Relaxed structures from a DFT study of N2O adsorbed on bare monoclinic HfO2(-111)

They can include metastable forms and reference structures, such as a clean host or a free molecule. Learned potentials proposed many of the starting structures, and made any amorphous part.

A slab (Hf36N2O73), relaxed in r2SCAN+rVV10 with the first 36 atoms held:
111
Lattice="11.8704 0 0 -4.9449 11.0328 0 0 0 26" pbc="T T F"
O 7.925 3.174 5
O 2.319 6.852 5
O -3.286 10.529 5
O 10.59 0.415 5.448
O 4.985 4.093 5.448
O -0.62 7.771 5.448
O 4.385 0.5 5.553
O -1.22 4.177 5.553
O 5.045 7.855 5.553
O 8.164 0.628 5.949
Hf 9.442 2.306 5.904
O 2.559 4.306 5.949
Hf 3.837 5.984 5.904
O -3.046 7.983 5.949
Hf -1.768 9.662 5.904
O 1.771 1.988 6.135
O 8.036 5.665 6.135
O 2.431 9.343 6.135
Hf 3.791 2.556 6.16
Hf -1.815 6.234 6.16
Hf 4.451 9.911 6.16
Hf 6.25 0.095 6.445
Hf 0.579 0.316 6.425
Hf 0.645 3.773 6.445
Hf 6.844 3.994 6.425
Hf 6.91 7.45 6.445
Hf 1.239 7.671 6.425
O 5.826 2.099 6.943
O 0.221 5.776 6.943
O 6.486 9.454 6.943
O -0.571 2.208 7.154
O 5.695 5.886 7.154
O 0.089 9.564 7.154
O 8.513 3.061 7.492
O 2.908 6.738 7.492
O -2.697 10.416 7.492
O 3.736 2.897 8.133
O -1.868 6.57 8.131
O 4.399 10.252 8.13
O 6.635 0.182 8.497
O 1.035 3.859 8.498
O 7.298 7.537 8.495
O 0.227 0.264 8.735
O 6.49 3.942 8.734
O 0.885 7.617 8.734
Hf 5.481 2.028 9.04
Hf -0.117 5.699 9.032
Hf 6.147 9.379 9.032
O 4.212 0.429 9.193
O -1.391 4.109 9.192
O 4.872 7.788 9.186
Hf -0.284 2.242 9.273
Hf 5.978 5.918 9.272
Hf 0.373 9.596 9.272
Hf 8.54 3.539 9.499
Hf 2.934 7.219 9.498
Hf -2.671 10.894 9.5
O 9.646 1.671 9.579
O 4.04 5.351 9.585
O -1.567 9.025 9.577
Hf 8.372 0.078 9.738
Hf -2.838 7.433 9.74
Hf 2.775 3.751 9.754
O 1.762 1.839 10.048
O 8.026 5.516 10.043
O 2.421 9.196 10.037
O 7.225 1.919 10.272
O 1.617 5.594 10.28
O -3.991 9.272 10.278
O -1.092 6.558 10.646
O 5.174 10.234 10.646
O 4.51 2.874 10.655
O -0.256 2.731 11.28
O 6.013 6.43 11.274
O 0.401 10.081 11.279
O 8.835 3.573 11.617
O 3.217 7.258 11.616
O -2.388 10.92 11.615
O 8.032 0.006 11.827
O -3.178 7.361 11.832
O 2.435 3.685 11.85
Hf 1.41 1.785 12.345
Hf 7.606 2.009 12.319
Hf 7.674 5.464 12.334
Hf 1.998 5.694 12.327
Hf 2.068 9.146 12.344
Hf -3.602 9.363 12.329
O 0.215 0.117 12.626
O 6.48 3.798 12.562
Hf -1.146 6.903 12.615
O 0.873 7.476 12.628
Hf 5.122 10.585 12.614
Hf 4.461 3.221 12.655
O 5.7 1.478 12.841
O 0.088 5.159 12.845
Hf -1.189 3.476 12.869
Hf 5.072 7.165 12.859
O 6.36 8.834 12.855
Hf -0.53 10.83 12.869
O 9.472 1.604 13.222
O 3.85 5.314 13.236
O -1.739 8.959 13.226
O 3.261 1.662 13.321
O -2.344 5.365 13.328
O 3.927 9.046 13.323
O 0.328 2.602 13.774
O 6.567 6.249 13.772
O 0.988 9.959 13.773
O 4.998 3.425 15.078
N 4.896 4.452 15.674
N 4.8 5.397 16.263

A slab (Hf36N2O73), relaxed in r2SCAN+rVV10 with the first 36 atoms held:
111
Lattice="11.8704 0 0 -4.9449 11.0328 0 0 0 26" pbc="T T F"
O 7.925 3.174 5
O 2.319 6.852 5
O -3.286 10.529 5
O 10.59 0.415 5.448
O 4.985 4.093 5.448
O -0.62 7.771 5.448
O 4.385 0.5 5.553
O -1.22 4.177 5.553
O 5.045 7.855 5.553
O 8.164 0.628 5.949
Hf 9.442 2.306 5.904
O 2.559 4.306 5.949
Hf 3.837 5.984 5.904
O -3.046 7.983 5.949
Hf -1.768 9.662 5.904
O 1.771 1.988 6.135
O 8.036 5.665 6.135
O 2.431 9.343 6.135
Hf 3.791 2.556 6.16
Hf -1.815 6.234 6.16
Hf 4.451 9.911 6.16
Hf 6.25 0.095 6.445
Hf 0.579 0.316 6.425
Hf 0.645 3.773 6.445
Hf 6.844 3.994 6.425
Hf 6.91 7.45 6.445
Hf 1.239 7.671 6.425
O 5.826 2.099 6.943
O 0.221 5.776 6.943
O 6.486 9.454 6.943
O -0.571 2.208 7.154
O 5.695 5.886 7.154
O 0.089 9.564 7.154
O 8.513 3.061 7.492
O 2.908 6.738 7.492
O -2.697 10.416 7.492
O 3.736 2.897 8.134
O -1.868 6.569 8.131
O 4.4 10.252 8.129
O 6.634 0.183 8.496
O 1.035 3.858 8.498
O 7.298 7.537 8.495
O 0.227 0.264 8.735
O 6.49 3.942 8.733
O 0.884 7.616 8.734
Hf 5.48 2.028 9.04
Hf -0.117 5.699 9.032
Hf 6.147 9.378 9.032
O 4.212 0.429 9.196
O -1.39 4.108 9.193
O 4.872 7.787 9.187
Hf -0.284 2.242 9.274
Hf 5.977 5.918 9.273
Hf 0.373 9.596 9.271
Hf 8.54 3.539 9.498
Hf 2.933 7.219 9.497
Hf -2.671 10.894 9.501
O 9.647 1.67 9.579
O 4.039 5.351 9.584
O -1.569 9.024 9.575
Hf 8.372 0.078 9.736
Hf -2.838 7.432 9.74
Hf 2.776 3.751 9.757
O 1.762 1.839 10.05
O 8.025 5.516 10.044
O 2.421 9.197 10.034
O 7.226 1.919 10.27
O 1.617 5.593 10.28
O -3.992 9.271 10.278
O -1.092 6.558 10.646
O 5.175 10.234 10.646
O 4.511 2.877 10.657
O -0.257 2.73 11.281
O 6.011 6.424 11.276
O 0.398 10.071 11.28
O 8.833 3.572 11.617
O 3.213 7.263 11.612
O -2.389 10.919 11.616
O 8.031 0.004 11.826
O -3.18 7.359 11.833
O 2.438 3.684 11.856
Hf 1.409 1.785 12.347
Hf 7.607 2.006 12.317
Hf 7.671 5.463 12.336
Hf 1.996 5.695 12.328
Hf 2.067 9.145 12.343
Hf -3.604 9.361 12.329
O 0.214 0.116 12.626
O 6.482 3.793 12.573
Hf -1.148 6.901 12.616
O 0.871 7.475 12.634
Hf 5.122 10.582 12.614
Hf 4.463 3.213 12.661
O 5.697 1.47 12.821
O 0.085 5.157 12.844
Hf -1.19 3.475 12.869
Hf 5.066 7.162 12.859
O 6.359 8.832 12.855
Hf -0.532 10.826 12.869
O 9.47 1.602 13.222
O 3.844 5.33 13.235
O -1.741 8.956 13.227
O 3.261 1.659 13.326
O -2.347 5.364 13.33
O 3.926 9.045 13.324
O 0.326 2.601 13.775
O 6.563 6.246 13.775
O 0.988 9.96 13.774
N 5.039 3.552 15.1
N 5.098 4.469 15.752
O 5.147 5.405 16.445

A slab (Hf36N2O73), relaxed in r2SCAN+rVV10 with the first 36 atoms held:
111
Lattice="11.8704 0 0 -4.9449 11.0328 0 0 0 26" pbc="T T F"
O 7.925 3.174 5
O 2.319 6.852 5
O -3.286 10.529 5
O 10.59 0.415 5.448
O 4.985 4.093 5.448
O -0.62 7.771 5.448
O 4.385 0.5 5.553
O -1.22 4.177 5.553
O 5.045 7.855 5.553
O 8.164 0.628 5.949
Hf 9.442 2.306 5.904
O 2.559 4.306 5.949
Hf 3.837 5.984 5.904
O -3.046 7.983 5.949
Hf -1.768 9.662 5.904
O 1.771 1.988 6.135
O 8.036 5.665 6.135
O 2.431 9.343 6.135
Hf 3.791 2.556 6.16
Hf -1.815 6.234 6.16
Hf 4.451 9.911 6.16
Hf 6.25 0.095 6.445
Hf 0.579 0.316 6.425
Hf 0.645 3.773 6.445
Hf 6.844 3.994 6.425
Hf 6.91 7.45 6.445
Hf 1.239 7.671 6.425
O 5.826 2.099 6.943
O 0.221 5.776 6.943
O 6.486 9.454 6.943
O -0.571 2.208 7.154
O 5.695 5.886 7.154
O 0.089 9.564 7.154
O 8.513 3.061 7.492
O 2.908 6.738 7.492
O -2.697 10.416 7.492
O 3.737 2.898 8.133
O -1.868 6.572 8.131
O 4.399 10.251 8.13
O 6.636 0.183 8.496
O 1.034 3.859 8.498
O 7.298 7.537 8.495
O 0.226 0.263 8.735
O 6.49 3.941 8.735
O 0.884 7.618 8.734
Hf 5.481 2.027 9.039
Hf -0.117 5.7 9.032
Hf 6.148 9.378 9.032
O 4.212 0.43 9.19
O -1.391 4.109 9.191
O 4.872 7.787 9.185
Hf -0.285 2.242 9.274
Hf 5.978 5.918 9.273
Hf 0.373 9.598 9.272
Hf 8.54 3.539 9.498
Hf 2.934 7.22 9.498
Hf -2.671 10.895 9.501
O 9.645 1.671 9.58
O 4.041 5.35 9.587
O -1.566 9.026 9.581
Hf 8.372 0.076 9.737
Hf -2.837 7.434 9.74
Hf 2.774 3.751 9.752
O 1.761 1.839 10.046
O 8.027 5.517 10.042
O 2.42 9.197 10.036
O 7.224 1.917 10.273
O 1.617 5.596 10.277
O -3.99 9.272 10.278
O -1.092 6.558 10.645
O 5.174 10.232 10.645
O 4.51 2.871 10.658
O -0.258 2.731 11.281
O 6.015 6.429 11.275
O 0.406 10.095 11.279
O 8.832 3.574 11.619
O 3.216 7.262 11.615
O -2.386 10.923 11.616
O 8.032 0.003 11.827
O 2.428 3.684 11.845
O -3.176 7.361 11.832
Hf 1.409 1.786 12.345
Hf 7.612 2.004 12.317
Hf 7.678 5.464 12.331
Hf 1.998 5.694 12.324
Hf 2.071 9.146 12.344
Hf -3.6 9.363 12.33
O 0.216 0.115 12.624
O 6.478 3.798 12.564
Hf -1.145 6.903 12.614
O 0.872 7.477 12.624
Hf 5.125 10.579 12.614
Hf 4.453 3.233 12.651
O 0.088 5.159 12.844
O 5.712 1.486 12.877
Hf -1.188 3.476 12.873
Hf 5.074 7.154 12.865
O 6.363 8.831 12.857
Hf -0.526 10.834 12.87
O 9.477 1.598 13.214
O 3.855 5.309 13.211
O -1.736 8.962 13.224
O 3.264 1.67 13.319
O -2.343 5.366 13.326
O 3.928 9.043 13.325
O 0.327 2.6 13.774
O 6.575 6.244 13.774
O 0.988 9.957 13.774
O 5.067 3.448 15.103
N 6.228 3.399 15.34
N 7.326 3.342 15.558

A slab (Hf36N2O73), relaxed in r2SCAN+rVV10 with the first 36 atoms held:
111
Lattice="11.8704 0 0 -4.9449 11.0328 0 0 0 26" pbc="T T F"
O 7.925 3.174 5
O 2.319 6.852 5
O -3.286 10.529 5
O 10.59 0.415 5.448
O 4.985 4.093 5.448
O -0.62 7.771 5.448
O 4.385 0.5 5.553
O -1.22 4.177 5.553
O 5.045 7.855 5.553
O 8.164 0.628 5.949
Hf 9.442 2.306 5.904
O 2.559 4.306 5.949
Hf 3.837 5.984 5.904
O -3.046 7.983 5.949
Hf -1.768 9.662 5.904
O 1.771 1.988 6.135
O 8.036 5.665 6.135
O 2.431 9.343 6.135
Hf 3.791 2.556 6.16
Hf -1.815 6.234 6.16
Hf 4.451 9.911 6.16
Hf 6.25 0.095 6.445
Hf 0.579 0.316 6.425
Hf 0.645 3.773 6.445
Hf 6.844 3.994 6.425
Hf 6.91 7.45 6.445
Hf 1.239 7.671 6.425
O 5.826 2.099 6.943
O 0.221 5.776 6.943
O 6.486 9.454 6.943
O -0.571 2.208 7.154
O 5.695 5.886 7.154
O 0.089 9.564 7.154
O 8.513 3.061 7.492
O 2.908 6.738 7.492
O -2.697 10.416 7.492
O 3.738 2.895 8.131
O -1.868 6.576 8.131
O 4.399 10.253 8.128
O 6.635 0.183 8.496
O 1.033 3.859 8.496
O 7.299 7.538 8.497
O 0.226 0.262 8.736
O 6.491 3.942 8.733
O 0.885 7.618 8.733
Hf 5.486 2.023 9.032
Hf -0.12 5.702 9.032
Hf 6.149 9.379 9.036
O 4.211 0.431 9.196
O -1.393 4.109 9.183
O 4.875 7.784 9.188
Hf -0.287 2.241 9.273
Hf 5.98 5.919 9.274
Hf 0.374 9.596 9.273
Hf 8.54 3.543 9.499
Hf 2.935 7.218 9.499
Hf -2.674 10.888 9.504
O 9.647 1.672 9.588
O 4.04 5.348 9.579
O -1.565 9.026 9.582
Hf 8.372 0.077 9.738
Hf 2.768 3.757 9.739
Hf -2.841 7.436 9.746
O 1.764 1.836 10.042
O 8.028 5.519 10.044
O 2.423 9.194 10.038
O 7.222 1.923 10.275
O 1.616 5.596 10.277
O -3.988 9.273 10.287
O 4.516 2.883 10.645
O -1.092 6.556 10.645
O 5.157 10.222 10.639
O -0.245 2.762 11.272
O 6.011 6.411 11.28
O 0.412 10.092 11.276
O 8.828 3.579 11.618
O 3.226 7.247 11.614
O -2.38 10.926 11.632
O 8.031 0.009 11.83
O 2.433 3.683 11.83
O -3.181 7.365 11.838
Hf 1.416 1.787 12.326
Hf 7.61 2.015 12.324
Hf 7.68 5.47 12.35
Hf 2.01 5.685 12.328
Hf 2.074 9.141 12.341
Hf -3.589 9.364 12.354
O 0.193 0.132 12.531
Hf 4.465 3.226 12.614
O 6.484 3.801 12.632
Hf -1.133 6.903 12.613
O 0.886 7.47 12.619
Hf 5.109 10.59 12.608
O 5.7 1.483 12.839
Hf -1.182 3.477 12.868
O 0.106 5.152 12.862
Hf 5.079 7.16 12.866
O 6.357 8.847 12.854
Hf -0.517 10.83 12.867
O 9.472 1.613 13.214
O 3.873 5.285 13.224
O -1.685 8.938 13.187
O 3.269 1.688 13.324
O -2.332 5.364 13.326
O 3.926 9.036 13.319
O 0.321 2.567 13.771
O 6.597 6.292 13.776
O 0.998 9.959 13.771
O -3.701 9.981 14.946
N 7.074 10.35 15.204
N 6.024 10.691 15.407
